Relaxed surfaces of HgCd3Te2Se2 (Pmn21)

Miller indices refer to the conventional cell with roughly a = 8.9 Å, b = 7.7 Å, c = 7.3 Å. A slab's termination, or an adsorbate's site, needn't be the most stable one. Unless it was free, the lattice is the bulk crystal's, which may come from another functional.

A (010) slab (12 Cd, 4 Hg, 8 Se and 8 Te atoms), relaxed in r2SCAN+rVV10:
32
Lattice="7.3156 0 0 0 8.9453 0 0 0 27.1767" pbc="T T F"
Te 4.42 0 6.914
Te 4.473 4.473 6.917
Hg 6.922 0 7.891
Cd 7.001 4.473 7.915
Cd 3.712 2.252 8.431
Cd 3.712 6.693 8.431
Se 0.969 2.233 8.495
Se 0.969 6.712 8.495
Se 4.656 2.236 10.93
Se 4.656 6.71 10.93
Cd 7.314 2.226 10.982
Cd 7.314 6.719 10.982
Cd 3.867 0 12.13
Hg 3.807 4.473 12.177
Te 1.041 0 12.318
Te 0.995 4.473 12.329
Te 4.653 0 14.848
Te 4.699 4.473 14.859
Hg 0.149 0 14.999
Cd 0.209 4.473 15.047
Se 0.998 2.237 16.247
Cd 3.656 2.247 16.195
Se 0.998 6.708 16.247
Cd 3.656 6.699 16.195
Cd 0.054 2.22 18.746
Se 4.627 2.24 18.682
Cd 0.054 6.725 18.746
Se 4.627 6.706 18.682
Cd 3.343 0 19.261
Hg 3.265 4.473 19.285
Te 0.816 0 20.26
Te 0.762 4.473 20.263

A (010) slab (12 Cd, 4 Hg, 8 Se and 8 Te atoms), relaxed in r2SCAN+rVV10:
32
Lattice="7.3156 0 0 0 8.9453 0 0 0 27.4625" pbc="T T F"
Se 4.474 2.221 7.059
Se 4.474 6.725 7.059
Cd 6.849 2.261 7.934
Cd 6.849 6.684 7.934
Cd 3.893 0 8.384
Hg 3.98 4.473 8.373
Te 1.006 0 8.576
Te 1.03 4.473 8.615
Te 4.596 0 11.14
Te 4.643 4.473 11.147
Hg 0.093 0 11.265
Cd 0.156 4.473 11.311
Se 0.965 2.235 12.504
Cd 3.616 2.247 12.508
Se 0.965 6.711 12.504
Cd 3.616 6.698 12.508
Se 4.622 2.238 14.958
Cd 7.274 2.225 14.955
Se 4.622 6.707 14.958
Cd 7.274 6.72 14.955
Cd 3.814 0 16.152
Hg 3.751 4.473 16.198
Te 0.985 0 16.316
Te 0.938 4.473 16.323
Te 4.688 0 18.848
Te 4.664 4.473 18.887
Hg 0.323 0 19.09
Cd 0.235 4.473 19.079
Cd 3.191 2.212 19.529
Cd 3.191 6.734 19.529
Se 0.816 2.252 20.403
Se 0.816 6.693 20.403

A (100) slab (12 Cd, 4 Hg, 8 Se and 8 Te atoms), relaxed in r2SCAN+rVV10 with the first 16 atoms held:
32
Lattice="7.3156 0 0 0 7.702 0 0 0 30.0389" pbc="T T F"
Hg 0.049 1.304 11.663
Te 4.558 1.324 11.663
Cd 3.778 6.32 11.663
Te 0.951 6.352 11.663
Se 0.917 2.572 13.895
Cd 3.56 2.69 13.904
Cd 7.218 5.012 13.894
Se 4.575 5.13 13.903
Cd 0.12 1.382 16.135
Te 4.609 1.35 16.135
Te 0.9 6.378 16.135
Hg 3.707 6.398 16.135
Se 0.917 2.572 18.376
Cd 3.56 2.69 18.367
Cd 7.218 5.012 18.376
Se 4.575 5.13 18.367
Te 4.578 1.475 6.94
Te 0.881 6.24 6.951
Hg 3.428 6.836 7.796
Cd 7.122 0.913 7.854
Cd 3.647 2.624 9.313
Cd 7.29 5.08 9.326
Se 0.966 2.597 9.485
Se 4.611 5.117 9.463
Te 4.54 1.32 20.628
Cd 3.761 6.298 20.621
Te 0.91 6.367 20.634
Hg 0.071 1.381 20.665
Cd 3.215 3.092 22.333
Cd 6.874 4.593 22.321
Se 4.473 5.247 22.928
Se 0.815 2.446 22.971

A (120) slab (18 Cd, 6 Hg, 12 Se and 12 Te atoms), relaxed in r2SCAN+rVV10:
48
Lattice="7.3156 0 0 0 19.4781 0 0 0 24.2798" pbc="T T F"
Te 4.558 1.465 6.951
Se 0.92 4.106 7.379
Cd 7.115 1.83 7.878
Se 4.617 9.076 7.855
Cd 3.359 3.658 8.067
Te 0.92 12.136 8.094
Cd 7.003 9.733 8.558
Te 4.519 16.833 8.551
Hg 3.402 11.183 8.706
Cd 3.761 19.461 9.206
Se 1.022 19.423 9.255
Cd 7.307 5.103 9.606
Hg 6.992 17.115 9.587
Se 4.648 5.117 9.813
Te 1.024 7.724 9.967
Cd 3.881 7.672 9.956
Te 4.663 12.869 10.62
Cd 0.202 12.864 10.718
Cd 3.658 15.532 10.84
Se 0.993 15.411 11.11
Cd 0.041 0.966 11.516
Se 4.674 0.982 11.519
Te 0.984 3.611 11.813
Hg 3.819 3.541 11.864
Hg 0.161 8.784 12.416
Te 4.642 8.714 12.467
Se 1.016 11.342 12.761
Cd 3.699 11.359 12.764
Se 4.651 16.391 13.169
Cd 0 16.271 13.44
Cd 3.86 18.938 13.562
Te 1.005 18.933 13.66
Te 4.682 4.601 14.312
Cd 0.223 4.652 14.324
Se 0.991 7.207 14.467
Cd 3.65 7.222 14.673
Hg 3.334 14.688 14.693
Se 4.679 12.38 15.025
Cd 0.104 12.342 15.074
Hg 7.06 1.142 15.574
Cd 3.345 2.591 15.721
Te 0.861 14.97 15.728
Te 4.577 0.188 16.186
Cd 7.017 8.667 16.212
Se 0.959 3.249 16.425
Cd 3.458 10.494 16.402
Se 4.577 8.219 16.901
Te 0.9 10.859 17.329

A (110) slab (12 Cd, 4 Hg, 8 Se and 8 Te atoms), relaxed in r2SCAN+rVV10:
32
Lattice="7.3156 0 0 0 11.8042 0 0 0 25.1418" pbc="T T F"
Te 0.872 2.766 6.952
Se 4.603 11.598 7.663
Hg 3.326 2.015 7.819
Cd 6.992 0.621 8.141
Se 0.889 6.792 8.495
Te 4.68 4.213 9.13
Cd 0.248 4.35 9.225
Cd 3.284 6.605 9.321
Te 1.004 10.894 10.058
Cd 3.855 10.891 10.085
Cd 7.293 8.252 10.437
Se 4.641 8.397 10.636
Se 1.021 3.376 11.59
Cd 3.695 3.453 11.665
Hg 0.151 0.845 12.06
Te 4.637 0.842 12.151
Te 0.98 7.573 12.991
Hg 3.809 7.569 13.082
Cd 0.037 4.961 13.476
Se 4.679 5.039 13.552
Se 0.983 0.018 14.506
Cd 3.635 0.163 14.705
Cd 0.198 9.328 15.057
Te 4.662 9.325 15.084
Cd 6.942 1.809 15.821
Cd 3.906 4.065 15.917
Te 1.022 4.202 16.012
Se 4.547 1.622 16.647
Cd 3.334 7.794 17.001
Hg 6.984 6.4 17.323
Se 0.945 8.621 17.478
Te 4.53 5.648 18.19

A (230) slab (30 Cd, 10 Hg, 20 Se and 20 Te atoms), relaxed in r2SCAN+rVV10:
80
Lattice="7.3156 0 0 0 30.9427 0 0 0 25.7217" pbc="T T F"
Te 0.882 3.456 7.08
Te 4.554 23.76 7.163
Se 4.61 0.392 7.273
Se 0.912 26.414 7.312
Hg 3.329 2.551 7.806
Cd 6.994 1.141 7.875
Cd 3.353 26.055 8.044
Cd 7.107 24.208 8.059
Te 0.91 15.162 9.234
Te 4.518 19.869 9.181
Se 0.899 7.133 9.302
Se 4.617 12.081 9.298
Cd 7.305 27.617 9.434
Te 4.687 4.472 9.497
Cd 3.878 30.211 9.536
Te 1.024 30.253 9.499
Cd 0.258 4.601 9.603
Se 1.019 22.505 9.644
Cd 3.752 22.548 9.569
Se 4.649 27.665 9.643
Cd 6.998 12.815 9.941
Hg 3.39 14.257 9.91
Cd 3.296 6.804 10.082
Hg 6.982 20.24 10.205
Cd 7.303 8.274 11.45
Te 1.007 10.948 11.545
Cd 3.861 10.926 11.541
Te 4.659 16.146 11.636
Cd 3.657 18.811 11.592
Se 1.026 3.202 11.748
Se 4.648 8.367 11.667
Hg 0.153 0.622 11.81
Cd 0.195 16.17 11.768
Cd 0.038 23.759 11.782
Se 4.671 23.777 11.766
Te 0.983 26.418 11.806
Te 4.642 0.609 11.895
Cd 3.698 3.266 11.853
Se 0.995 18.737 11.904
Hg 3.819 26.355 11.869
Te 0.985 7.104 13.827
Se 4.653 19.919 13.817
Cd 0.04 4.447 13.869
Hg 3.811 7.091 13.912
Te 4.641 12.238 13.915
Hg 0.161 12.301 13.852
Cd 3.695 14.897 13.939
Se 4.684 4.512 13.973
Se 1.013 14.879 13.955
Cd 3.853 22.486 13.954
Cd 7.315 19.845 14.13
Te 1.001 22.51 14.086
Se 0.99 30.289 14.054
Cd 0.203 27.73 14.181
Te 4.665 27.708 14.177
Cd 3.646 30.382 14.271
Hg 3.324 18.416 15.517
Cd 6.953 0.909 15.639
Hg 7.048 24.399 15.812
Cd 3.341 25.841 15.781
Cd 3.915 3.113 16.118
Se 0.991 10.991 16.079
Se 4.677 16.151 16.077
Te 1.029 3.241 16.225
Cd 0.22 8.445 16.186
Te 4.682 8.403 16.222
Cd 0.094 16.108 16.153
Cd 3.647 11.039 16.287
Se 4.557 0.58 16.42
Se 0.959 26.575 16.424
Te 0.86 18.787 16.541
Te 4.568 23.494 16.488
Cd 7.011 12.601 17.677
Cd 3.45 14.448 17.663
Cd 3.336 6.572 17.847
Hg 6.987 5.162 17.916
Se 0.953 7.322 18.448
Se 4.57 12.242 18.409
Te 4.54 4.258 18.642
Te 0.896 14.896 18.559

A (210) slab (18 Cd, 6 Hg, 12 Se and 12 Te atoms), relaxed in r2SCAN+rVV10:
48
Lattice="7.3156 0 0 0 17.8129 0 0 0 23.5032" pbc="T T F"
Te 0.869 16.648 6.84
Te 0.809 7.782 6.879
Se 0.85 3.334 7.063
Se 0.856 12.202 7.085
Cd 3.226 3.413 7.941
Hg 3.28 7.68 7.949
Cd 3.228 12.339 7.959
Cd 3.352 16.588 7.963
Cd 0.04 5.5 8.316
Cd 0.046 14.391 8.288
Hg 0.343 1.088 8.373
Cd 0.261 10.04 8.469
Te 4.7 1.136 8.57
Se 4.644 5.508 8.627
Te 4.681 10.032 8.567
Se 4.655 14.416 8.626
Se 1.01 1.127 11.024
Te 1.022 5.5 10.985
Se 1.015 10.034 11.04
Te 0.978 14.438 10.983
Cd 3.665 1.19 11.207
Cd 3.861 5.446 11.191
Cd 3.675 10.08 11.211
Hg 3.794 14.405 11.246
Cd 0.007 3.224 12.296
Hg 0.137 7.822 12.258
Cd 0.018 12.147 12.292
Cd 0.203 16.781 12.313
Se 4.668 3.288 12.479
Te 4.636 7.789 12.521
Se 4.673 12.193 12.463
Te 4.68 16.727 12.518
Te 1.042 3.279 14.933
Se 0.998 7.811 14.877
Te 1.024 12.195 14.936
Se 0.986 16.719 14.877
Cd 3.918 12.187 15.034
Hg 4 3.326 15.13
Cd 3.704 7.836 15.215
Cd 3.697 16.727 15.188
Cd 7.01 5.639 15.54
Cd 6.886 9.888 15.544
Cd 6.884 1.001 15.562
Hg 6.938 14.547 15.554
Se 4.508 1.08 16.44
Se 4.514 10.025 16.418
Te 4.467 14.446 16.624
Te 4.527 5.579 16.663

A (100) slab (24 Cd, 8 Hg, 16 Se and 16 Te atoms), relaxed in r2SCAN+rVV10:
64
Lattice="7.3156 0 0 0 15.4039 0 0 0 32.2797" pbc="T T F"
Se 0.853 10.156 7.215
Se 4.509 12.944 7.233
Cd 3.239 10.809 7.853
Cd 6.893 12.276 7.863
Te 4.479 1.53 9.069
Te 0.873 6.132 9.072
Te 4.674 8.97 9.425
Te 0.999 14.144 9.419
Hg 0.325 8.817 9.472
Cd 3.9 14.214 9.473
Hg 6.954 1.103 10.077
Cd 3.364 6.613 10.095
Cd 3.603 2.578 11.488
Cd 7.257 5.113 11.483
Cd 3.664 10.392 11.649
Se 0.996 10.267 11.659
Cd 0.002 12.733 11.656
Se 4.651 12.859 11.656
Se 0.947 2.624 11.772
Se 4.603 5.065 11.777
Te 4.649 1.353 13.82
Te 0.946 6.378 13.815
Cd 0.178 9.082 13.891
Te 4.661 9.068 13.929
Te 0.966 14.066 13.938
Hg 3.783 14.094 13.894
Cd 0.162 1.363 13.984
Hg 3.761 6.41 13.988
Cd 3.626 2.675 16.074
Cd 7.285 5.037 16.078
Se 0.981 10.284 16.119
Se 4.64 12.811 16.111
Se 0.983 2.593 16.169
Se 4.639 5.12 16.161
Cd 3.627 10.367 16.201
Cd 7.284 12.729 16.206
Te 4.624 1.338 18.341
Hg 0.103 8.994 18.292
Cd 3.82 14.041 18.296
Hg 0.125 1.31 18.385
Te 1.003 6.336 18.351
Cd 3.835 6.322 18.389
Te 4.604 9.026 18.465
Te 0.991 14.051 18.459
Se 0.945 10.339 20.503
Se 4.605 12.78 20.508
Se 0.993 2.545 20.624
Cd 3.66 2.671 20.623
Cd 0.007 5.012 20.631
Se 4.654 5.137 20.621
Cd 3.599 10.291 20.797
Cd 7.261 12.826 20.792
Cd 7.021 8.791 22.185
Hg 3.296 14.301 22.203
Cd 0.242 1.19 22.807
Hg 3.983 6.587 22.807
Te 4.657 1.26 22.861
Te 1.016 6.433 22.855
Te 4.531 9.272 23.208
Te 0.821 13.874 23.211
Cd 3.235 3.128 24.417
Cd 6.897 4.595 24.426
Se 0.851 2.46 25.046
Se 4.511 5.248 25.065
